ZnCdCl4 (P2221)

ZnCdCl4 was derived from ZnAt2 (I-42d; itself a constructed crystal) by making a 2 + 2 superlattice of Zn and Cd (001) planes, then replacing At by Cl. Relaxed with PBEsol (VASP) in place of PBEsol (our DFT code), this cell has proportions that differ by 2%, so its geometry is uncertain.

How was it computed?
The geometry is from r2SCAN (our DFT code, 620 eV cutoff) under symmetry constraints. Single-point runs followed with the hybrid HSE06 (our DFT code). Values from PBEsol (our DFT code) follow a separate relaxation.

Computing times, on virtual CPUs of a shared AMD EPYC server
Method | k-points | One run
r2SCAN (our DFT code) | 5×5×3 | 1.8 min on 1 CPU
PBEsol (our DFT code) | 5×5×3 | 77 s on 1 CPU
r2SCAN+D3(BJ)-ATM (our DFT code) | 5×5×3 | 53 s on 1 CPU
OFR2 (VASP) | 5×5×3 | not given
HSE06 (our DFT code) | 3×3×1 | 39 s on 2 CPUs
DD-RSH-CAM (VASP) | 3×3×1 | not given
HSE06+BSE (VASP) | 5×5×3 | not given
One run is the wall time to compute the 12-atom cell from scratch, at fixed geometry with those k-points, plus any analysis of its bands, orbitals and charges, which differs between methods. One run of DD-RSH-CAM (VASP) leaves out the run for its permittivity. The time of a method with +BSE in its name includes its semilocal bands and screening, but not the run whose gap it borrows.

Where are the atoms?
The crystal is orthorhombic (P2221). Its primitive cell in POSCAR format:
ZnCdCl4
1.0
0 5.4951 0
0 0 5.5724
10.9821 0 0
Cd Zn Cl
2 2 8
Direct
0 0.5 0.7615
0.5 0.5 0.4885
0.5 0 0.2391
0 0 0.0109
0.75 0.243 0.625
0.25 0.7633 0.125
0.2472 0.2322 0.8936
0.7472 0.7678 0.3564
0.25 0.757 0.625
0.75 0.2367 0.125
0.7528 0.7678 0.8936
0.2528 0.2322 0.3564

Zn has 4 Cl at 2.28 Å; Cd has 4 Cl at 2.49 Å.

What does the calculation predict?
Band gap (eV): r2SCAN gives 4.10, HSE06 gives 4.97, PBEsol gives 3.54
Formation energy (eV/atom): r2SCAN gives −1.330, PBEsol gives −1.126
Volume per atom (Å³): r2SCAN gives 28.02, PBEsol gives 28.25
Mean static permittivity: r2SCAN gives 5.8, PBEsol gives 5.9
Harmonic-mean electron mass (m_e): r2SCAN gives 0.492

In r2SCAN the gap is direct; the valence edge is mainly Cl p. In VASP, PBEsol gives a volume per atom of 27.68 Å³ (while in our DFT code it gives 28.25 Å³). The hybrid DD-RSH-CAM in the program VASP disagrees on the band gap, giving 6.88 eV. Excitons were added by the Bethe-Salpeter equation (HSE06+BSE, in VASP), on PBEsol bands moved rigidly to the gap of HSE06. In tests, such excitons' binding energies lay up to 35% above those of published calculations. The ions are held still. In a polar crystal their screening weakens the real binding, at times severalfold if it is well under 1 eV. The equation's k-mesh and limited bands can put its refractive index 5% off, or 10% near the absorption edge. HSE06's gap is often 1 to 3 eV too narrow in a wide-gap crystal, and about 1 eV in a thin film, which puts the excitons too low by as much, and an index up to 15% too high. In HSE06+BSE, the lowest direct exciton's binding energy is 0.79 eV, the lowest bright exciton's energy is 4.17 eV and the mean refractive index at 589 nm is 1.87. The binding energy counts from the smallest direct gap, and that exciton is bright.

What is known of its stability?
At 0 K, r2SCAN finds no imaginary vibration at the zone centre.